Relaxed structures: Ni2Si on Si(110), with segregated Se

The contact is strained to fit the semiconductor's face, in one or more orientations, and the learned potential PET-MAD chose the terminations. DFT then relaxed each cell, with the semiconductor's middle held.

A periodic cell with two interfaces (Ni63Se2Si108), relaxed in r2SCAN:
173
Lattice="3.8464 5.4397 0 -7.6929 5.4397 0 3.7302 0.803 40.7701" pbc="T T T"
Si -1.923 2.72 0
Si 1.923 2.72 0
Si -3.846 4.08 0
Si 0 4.08 0
Si -1.923 8.159 0
Si -3.846 9.519 0
Si -3.846 5.44 1.923
Si 0 5.44 1.923
Si 3.846 5.44 1.923
Si -5.77 6.8 1.923
Si -1.923 6.8 1.923
Si 1.923 6.8 1.923
Si -1.923 2.72 3.846
Si 1.923 2.72 3.846
Si -3.846 4.08 3.846
Si 0 4.08 3.846
Si -1.923 8.159 3.846
Si -3.846 9.519 3.846
Si -0.01 5.464 5.729
Si -3.857 5.434 5.777
Si 3.848 5.435 5.782
Si -5.772 6.804 5.762
Si -1.941 6.812 5.792
Si 1.928 6.804 5.789
Si -0.01 4.091 7.612
Si -1.935 2.741 7.719
Si 1.926 2.735 7.67
Si -3.862 4.064 7.698
Si -3.851 9.537 7.726
Si -1.946 8.148 7.751
Si 0.018 5.537 9.439
Si -5.721 6.755 9.534
Si -3.829 5.397 9.621
Si 3.856 5.488 9.636
Si -1.96 6.811 9.716
Si 1.941 6.831 9.653
Se 0.019 3.829 11.001
Si 2.054 2.668 11.428
Si -3.936 4.019 11.545
Si 3.777 4.288 11.639
Si -2.102 8.168 11.699
Si 1.418 7.705 11.778
Ni 1.548 1.395 13.268
Ni -2.399 4 13.343
Ni 0.554 4.096 13.287
Ni -3.048 6.812 13.395
Ni 3.017 5.368 13.612
Ni 1.089 6.745 13.748
Ni -2.769 9.469 13.73
Si -0.607 2.239 13.817
Si -4.496 5.103 13.754
Si -1.004 5.75 13.805
Ni -0.854 8.087 13.751
Si 2.8 3.067 13.898
Si 1.315 4.98 15.291
Si 4.706 5.758 15.289
Si 0.831 8.436 15.42
Ni -0.758 3.982 15.463
Ni -2.729 5.288 15.532
Ni -4.535 6.814 15.508
Si -2.474 7.81 15.473
Ni 1.112 2.55 15.574
Ni -0.45 6.6 15.841
Ni 2.59 6.806 15.822
Ni -1.266 9.697 15.79
Ni 3.353 3.99 15.879
Ni 1.701 0.729 17.437
Ni -2.134 3.488 17.469
Ni 1.204 4.134 17.456
Ni -2.641 6.797 17.512
Si -0.158 2.316 17.604
Si 2.939 2.601 17.616
Si -4.007 5.025 17.608
Si -0.873 5.322 17.617
Ni -0.627 8.2 17.705
Ni -2.755 9.255 17.75
Ni 3.219 5.477 17.806
Ni 1.106 6.57 17.779
Ni 1.312 2.283 19.456
Ni -0.38 3.968 19.465
Ni -2.532 5.006 19.484
Si 1.562 5.163 19.535
Si 4.697 5.495 19.526
Ni -4.24 6.673 19.479
Si -2.296 7.878 19.529
Si 0.828 8.218 19.509
Ni 3.302 3.717 19.619
Ni -0.554 6.446 19.618
Ni 2.769 7.071 19.632
Ni -1.069 9.76 19.612
Ni 1.914 0.606 21.447
Ni -1.931 3.338 21.428
Si 0.045 2.202 21.496
Si 3.106 2.477 21.488
Ni 1.385 3.97 21.469
Si -3.804 4.924 21.499
Si -0.73 5.199 21.503
Ni 3.339 5.417 21.503
Ni 1.177 6.44 21.524
Ni -2.447 6.68 21.452
Ni -0.504 8.143 21.504
Ni -2.661 9.16 21.516
Ni 1.402 2.264 23.382
Ni 3.422 3.626 23.438
Ni -0.275 3.911 23.407
Ni -2.434 4.963 23.398
Si 4.695 5.447 23.368
Ni -4.107 6.643 23.38
Ni 2.811 7.006 23.416
Si -2.157 7.832 23.432
Si 0.884 8.179 23.358
Ni -1.016 9.755 23.441
Si 1.673 5.069 23.491
Ni -0.429 6.359 23.453
Ni 5.766 6.159 25.182
Ni -0.395 8.079 25.24
Ni 3.401 5.233 25.317
Ni 1.983 8.847 25.261
Si 3.225 2.555 25.441
Si -0.646 5.235 25.446
Ni -2.473 6.631 25.377
Si 3.761 7.465 25.435
Si -0.032 10.287 25.448
Ni 1.334 3.816 25.535
Ni 1.336 6.4 25.462
Ni -2.523 9.114 25.474
Si 5.008 5.255 27.116
Ni -4.436 6.325 27.234
Ni -0.553 6.7 27.213
Si 1.283 7.971 27.217
Ni -0.339 3.504 27.435
Ni -2.369 4.981 27.368
Si 1.43 5.164 27.418
Si -2.572 7.651 27.447
Ni -0.885 9.225 27.474
Si 1.577 2.359 27.603
Ni 3.234 6.484 27.605
Ni 3.402 2.56 29.033
Si -0.41 5.328 28.956
Si -0.11 10.548 29.144
Si 3.442 4.85 29.168
Si 1.921 9.021 29.254
Si -2.175 9.113 29.388
Se 1.784 2.208 31.108
Si 3.594 6.144 31.106
Si -0.109 6.284 31.083
Si -3.909 6.229 31.169
Si -2.038 7.649 31.205
Si 1.809 7.655 31.152
Si -0.127 4.906 33.011
Si 1.792 3.546 33.13
Si 3.725 4.889 33.075
Si -2.054 8.965 33.125
Si 1.792 8.991 33.069
Si -0.143 10.33 33.093
Si 1.793 2.143 35.013
Si -3.965 6.245 35.009
Si -0.109 6.235 34.978
Si 3.705 6.243 35.003
Si -2.038 7.597 35.018
Si 1.799 7.622 34.99
Si 1.807 3.523 36.924
Si -0.116 4.883 36.924
Si 3.73 4.883 36.924
Si -2.04 8.963 36.924
Si 1.807 8.963 36.924
Si -0.116 10.322 36.924
Si 1.807 2.163 38.847
Si -3.963 6.243 38.847
Si -0.116 6.243 38.847
Si 3.73 6.243 38.847
Si -2.04 7.603 38.847
Si 1.807 7.603 38.847
